Relaxed structures: P4/mmm FePd(001) on Fm-3m Au(100)

5 cells of FePd(001) on 4 of Au(100), with [2-10] along [011]; the film is strained by −3.7% and −3.7% in the plane and +4.0% along its normal. The learned potential PET-MAD placed the film on the substrate, for up to three pairs of terminations. DFT then relaxed up to 6 Å on each side of the interface, with the rest of the substrate held and the rest of the film rigid, and the same atoms of each slab alone.

The interface (24 Au, 20 Fe and 20 Pd atoms), relaxed in r2SCAN+rVV10:
64
Lattice="5.8147 0 0 0 5.8147 0 0 0 40.32" pbc="T T F"
Au 1.456 1.448 7.125
Au 4.364 1.448 7.125
Au 1.456 4.355 7.125
Au 4.364 4.355 7.125
Au 0.001 2.9 9.162
Au 2.908 2.9 9.162
Au 0.001 5.807 9.162
Au 2.908 5.807 9.162
Au 1.46 1.457 11.23
Au 4.368 1.457 11.23
Au 1.46 4.364 11.23
Au 4.368 4.364 11.23
Au 0.02 0.001 13.266
Au 0.009 2.926 13.264
Au 2.9 2.916 13.264
Au 2.909 5.807 13.265
Au 1.459 1.462 15.187
Au 4.364 4.367 15.187
Au 4.367 1.46 15.395
Au 1.457 4.37 15.591
Au 0.371 0.488 17.529
Au 2.548 2.441 17.526
Au 5.343 3.283 17.528
Au 3.39 5.46 17.527
Fe 4.366 1.464 19.442
Fe 2.026 0.351 19.591
Fe 0.894 2.575 19.59
Fe 3.254 3.805 19.59
Fe 5.479 4.937 19.591
Pd 0.287 0.877 21.487
Pd 2.631 2.05 21.486
Pd 4.953 3.199 21.486
Pd 1.459 4.371 21.454
Pd 3.78 5.543 21.487
Fe 2.034 0.299 23.415
Fe 4.366 1.464 23.425
Fe 0.883 2.629 23.415
Fe 3.202 3.796 23.415
Fe 5.531 4.946 23.415
Pd 0.296 0.882 25.344
Pd 2.622 2.045 25.344
Pd 4.948 3.208 25.344
Pd 1.459 4.371 25.344
Pd 3.785 5.534 25.344
Fe 2.04 0.301 27.28
Fe 4.366 1.464 27.28
Fe 0.877 2.627 27.28
Fe 3.203 3.79 27.28
Fe 5.529 4.953 27.28
Pd 0.296 0.882 29.216
Pd 2.622 2.045 29.216
Pd 4.948 3.208 29.216
Pd 1.459 4.371 29.216
Pd 3.785 5.534 29.216
Fe 2.04 0.301 31.152
Fe 4.366 1.464 31.152
Fe 0.877 2.627 31.152
Fe 3.203 3.79 31.152
Fe 5.529 4.953 31.152
Pd 0.296 0.882 33.088
Pd 2.622 2.045 33.088
Pd 4.948 3.208 33.088
Pd 1.459 4.371 33.088
Pd 3.785 5.534 33.088

The strained slab of P4/mmm FePd(001) alone (20 Fe and 20 Pd atoms), relaxed in r2SCAN+rVV10:
40
Lattice="5.8147 0 0 0 5.8147 0 0 0 26.88" pbc="T T F"
Fe 2.035 0.304 6.679
Fe 4.361 1.467 6.679
Fe 0.873 2.63 6.679
Fe 3.199 3.793 6.679
Fe 5.524 4.956 6.679
Pd 0.291 0.885 8.596
Pd 2.617 2.048 8.596
Pd 4.943 3.211 8.596
Pd 1.454 4.374 8.596
Pd 3.78 5.537 8.596
Fe 2.035 0.304 10.541
Fe 4.361 1.467 10.541
Fe 0.873 2.63 10.541
Fe 3.199 3.793 10.541
Fe 5.524 4.956 10.541
Pd 0.291 0.885 12.472
Pd 2.617 2.048 12.472
Pd 4.943 3.211 12.472
Pd 1.454 4.374 12.472
Pd 3.78 5.537 12.472
Fe 2.035 0.304 14.408
Fe 4.361 1.467 14.408
Fe 0.873 2.63 14.408
Fe 3.198 3.793 14.408
Fe 5.524 4.956 14.408
Pd 0.291 0.885 16.344
Pd 2.617 2.048 16.344
Pd 4.943 3.211 16.344
Pd 1.454 4.374 16.344
Pd 3.78 5.537 16.344
Fe 2.035 0.304 18.28
Fe 4.361 1.467 18.28
Fe 0.873 2.63 18.28
Fe 3.198 3.793 18.28
Fe 5.524 4.956 18.28
Pd 0.291 0.885 20.216
Pd 2.617 2.048 20.216
Pd 4.943 3.211 20.216
Pd 1.454 4.374 20.216
Pd 3.78 5.537 20.216
